Relaxed point defects in Fe3Co4Ge2 (P-3m1)

Each is one defect in a periodic cell, named by the atoms that it adds and removes. Nearby atoms may have rearranged, and its site needn't be the most stable one. Unless it was free, the lattice is the bulk crystal's, which may come from another functional.

Mo in place of one Fe atom (Co36Fe26Ge18Mo, net moment 126.9 μB), relaxed in r2SCAN:
81
Lattice="6.0278 -3.4802 -7.4646 0 6.9604 -7.4646 6.0278 3.4802 7.4646" pbc="T T T"
Co 6.031 3.433 -12.466
Fe 6.031 1.16 -10.731
Fe 3.973 4.614 -10.721
Fe 8.089 4.614 -10.721
Co 6.031 3.487 -9.939
Ge 6.031 -1.158 -9.14
Ge 4.021 2.325 -9.129
Ge 8.041 2.325 -9.129
Ge 2.015 5.8 -9.129
Ge 6.031 5.802 -9.056
Ge 10.048 5.8 -9.129
Co 6.031 1.171 -8.274
Co 4.011 4.636 -8.262
Co 8.051 4.636 -8.262
Fe 2.011 3.481 -7.461
Fe 6.031 3.479 -7.46
Co 6.031 -1.158 -6.706
Co 4.021 2.324 -6.662
Co 8.04 2.324 -6.662
Co 2.014 5.801 -6.661
Co 10.047 5.8 -6.662
Co 6.031 5.802 -6.642
Ge 6.031 1.16 -5.801
Ge 4.021 4.641 -5.8
Ge 8.041 4.641 -5.8
Co 3.979 0.026 -5.002
Co 8.083 0.026 -5.001
Co 2.012 3.482 -4.984
Co 6.031 3.486 -4.982
Co 10.05 3.482 -4.984
Co 4.026 6.96 -4.982
Co 8.037 6.96 -4.982
Mo 6.031 -1.158 -4.161
Fe 4.021 2.328 -4.197
Fe 8.041 2.328 -4.197
Fe 2.018 5.798 -4.197
Fe 6.031 5.802 -4.193
Fe 10.045 5.798 -4.197
Fe 2.011 1.163 -3.267
Fe 6.031 1.218 -3.256
Fe 10.051 1.163 -3.267
Fe 4.021 4.642 -3.266
Fe 8.041 4.642 -3.266
Fe 6.031 8.123 -3.266
Co 4.026 -0.001 -2.475
Co 8.036 -0.001 -2.474
Co 2.016 3.484 -2.483
Co 6.031 3.502 -2.471
Co 10.046 3.484 -2.483
Co 4.039 6.952 -2.471
Co 8.023 6.952 -2.471
Ge 4.025 2.321 -1.664
Ge 8.037 2.321 -1.664
Ge 6.031 5.802 -1.652
Co 2.02 1.157 -0.809
Co 6.031 1.174 -0.797
Co 10.042 1.157 -0.809
Co 4.02 4.641 -0.804
Co 8.042 4.641 -0.804
Co 6.031 8.124 -0.804
Fe 4.019 0.003 0.005
Fe 8.043 0.003 0.005
Fe 2.017 3.485 -0.008
Fe 6.031 3.484 0.004
Fe 10.045 3.485 -0.008
Fe 4.023 6.961 0.004
Co 4.024 2.321 0.803
Co 8.038 2.321 0.803
Co 6.031 5.802 0.805
Ge 2.011 1.163 1.664
Ge 6.031 1.163 1.665
Ge 10.051 1.163 1.663
Ge 4.038 4.652 1.653
Ge 8.023 4.652 1.654
Ge 6.031 8.102 1.654
Co 6.031 3.482 2.481
Fe 4.028 2.32 3.268
Fe 8.034 2.32 3.268
Fe 6.031 5.802 3.269
Co 6.031 3.478 4.982
Fe 6.031 3.476 7.456

Mo in place of one Co atom (Co35Fe27Ge18Mo, net moment 127.8 μB), relaxed in r2SCAN:
81
Lattice="6.0278 -3.4802 -7.4646 0 6.9604 -7.4646 6.0278 3.4802 7.4646" pbc="T T T"
Mo 6.028 3.48 -12.411
Fe 6.028 1.149 -10.727
Fe 4.009 4.646 -10.727
Fe 8.047 4.646 -10.727
Co 6.028 3.48 -9.886
Ge 6.028 -1.154 -9.136
Ge 4.017 2.319 -9.117
Ge 8.039 2.319 -9.117
Ge 2.014 5.797 -9.136
Ge 6.028 5.802 -9.117
Ge 10.041 5.797 -9.136
Co 6.028 1.157 -8.259
Co 4.016 4.642 -8.259
Co 8.04 4.642 -8.259
Fe 4.018 0.003 -7.468
Fe 2.012 3.478 -7.468
Fe 6.028 3.48 -7.433
Co 6.028 -1.155 -6.669
Co 4.017 2.319 -6.656
Co 8.039 2.319 -6.656
Co 2.013 5.798 -6.669
Co 6.028 5.802 -6.656
Co 10.042 5.798 -6.669
Ge 6.028 1.162 -5.795
Ge 4.02 4.639 -5.795
Ge 8.036 4.639 -5.795
Co 4.017 0.012 -4.98
Co 8.039 0.012 -4.98
Co 2.019 3.473 -4.98
Co 6.028 3.48 -4.979
Co 10.037 3.473 -4.98
Co 4.03 6.956 -4.98
Co 8.026 6.956 -4.98
Fe 6.028 -1.099 -4.165
Fe 4.02 2.321 -4.197
Fe 8.035 2.321 -4.197
Fe 2.062 5.77 -4.165
Fe 6.028 5.798 -4.197
Fe 9.994 5.77 -4.165
Fe 2.01 1.16 -3.275
Fe 6.028 1.185 -3.255
Fe 10.046 1.16 -3.275
Fe 4.04 4.628 -3.255
Fe 8.016 4.628 -3.255
Fe 6.028 8.12 -3.275
Co 4.02 0.002 -2.481
Co 8.036 0.002 -2.481
Co 2.012 3.48 -2.481
Co 6.028 3.48 -2.467
Co 10.044 3.48 -2.481
Co 4.02 6.958 -2.481
Co 8.036 6.958 -2.481
Ge 4.018 2.32 -1.666
Ge 8.037 2.32 -1.666
Ge 6.028 5.8 -1.666
Co 2.01 1.161 -0.823
Co 6.028 1.163 -0.8
Co 10.045 1.161 -0.823
Co 4.021 4.639 -0.8
Co 8.034 4.639 -0.8
Co 6.028 8.119 -0.823
Fe 4.022 -0.001 -0.003
Fe 8.034 -0.001 -0.003
Fe 2.01 3.484 -0.003
Fe 6.028 3.48 -0.002
Fe 4.016 6.958 -0.003
Co 4.028 2.325 0.794
Co 8.028 2.325 0.794
Co 6.028 5.79 0.794
Ge 2.066 1.193 1.628
Ge 9.99 1.193 1.628
Ge 6.028 8.055 1.628
Ge 6.028 1.162 1.663
Ge 4.02 4.639 1.663
Ge 8.035 4.639 1.663
Co 6.028 3.48 2.462
Fe 4.018 2.32 3.263
Fe 8.037 2.32 3.263
Fe 6.028 5.801 3.263
Co 6.028 3.48 4.954
Fe 6.028 3.48 7.397

Mo in place of one Ge atom (Co36Fe27Ge17Mo, net moment 130.2 μB), relaxed in r2SCAN:
81
Lattice="6.0278 -3.4802 -7.4646 0 6.9604 -7.4646 6.0278 3.4802 7.4646" pbc="T T T"
Co 6.031 3.478 -12.449
Fe 6.031 1.135 -10.736
Fe 4.006 4.633 -10.746
Fe 8.056 4.633 -10.746
Co 6.03 3.457 -9.942
Mo 6.031 5.802 -9.165
Ge 6.031 -1.158 -9.129
Ge 4.018 2.314 -9.124
Ge 8.044 2.314 -9.124
Ge 2.004 5.803 -9.124
Ge 10.058 5.802 -9.124
Co 6.031 1.158 -8.272
Co 4.014 4.637 -8.273
Co 8.048 4.637 -8.273
Fe 4.02 0.003 -7.462
Fe 6.031 3.474 -7.456
Fe 0.003 6.96 -7.462
Co 6.031 -1.158 -6.679
Co 4.019 2.323 -6.659
Co 8.043 2.322 -6.659
Co 2.012 5.799 -6.659
Co 6.031 5.802 -6.652
Co 10.05 5.799 -6.659
Ge 6.031 1.163 -5.815
Ge 4.021 4.641 -5.799
Ge 8.041 4.641 -5.799
Co 4.018 0.004 -4.984
Co 8.044 0.004 -4.985
Co 2.014 3.483 -4.985
Co 6.031 3.478 -4.98
Co 10.048 3.483 -4.984
Co 4.018 6.964 -4.98
Co 8.044 6.964 -4.979
Fe 6.031 -1.158 -4.211
Fe 4.019 2.322 -4.193
Fe 8.042 2.322 -4.194
Fe 2.011 5.8 -4.193
Fe 6.031 5.802 -4.183
Fe 10.05 5.8 -4.194
Fe 1.99 1.175 -3.272
Fe 6.031 1.18 -3.281
Fe 10.073 1.175 -3.272
Fe 4.025 4.644 -3.261
Fe 8.036 4.644 -3.261
Fe 6.031 8.118 -3.261
Co 3.999 0.014 -2.477
Co 8.063 0.015 -2.477
Co 2.015 3.483 -2.479
Co 6.031 3.481 -2.473
Co 10.047 3.483 -2.479
Co 4.021 6.962 -2.473
Co 8.041 6.963 -2.473
Ge 4.017 2.328 -1.659
Ge 8.045 2.329 -1.66
Ge 6.031 5.802 -1.653
Co 2.009 1.163 -0.808
Co 6.031 1.171 -0.808
Co 10.053 1.164 -0.808
Co 4.025 4.644 -0.798
Co 8.037 4.644 -0.798
Co 6.031 8.118 -0.798
Fe 4.015 0.006 0.008
Fe 8.048 0.006 0.009
Fe 2.014 3.483 0.003
Fe 6.031 3.497 0.012
Fe 4.035 6.954 0.012
Fe 8.027 6.954 0.012
Co 4.023 2.324 0.806
Co 8.038 2.324 0.806
Co 6.031 5.802 0.815
Ge 2.013 1.162 1.65
Ge 10.049 1.161 1.649
Ge 6.031 1.163 1.666
Ge 4.02 4.641 1.668
Ge 8.042 4.641 1.669
Ge 6.031 8.124 1.669
Co 6.031 3.48 2.48
Fe 4.023 2.323 3.271
Fe 8.039 2.324 3.271
Fe 6.031 5.802 3.268
Co 6.031 3.479 4.986
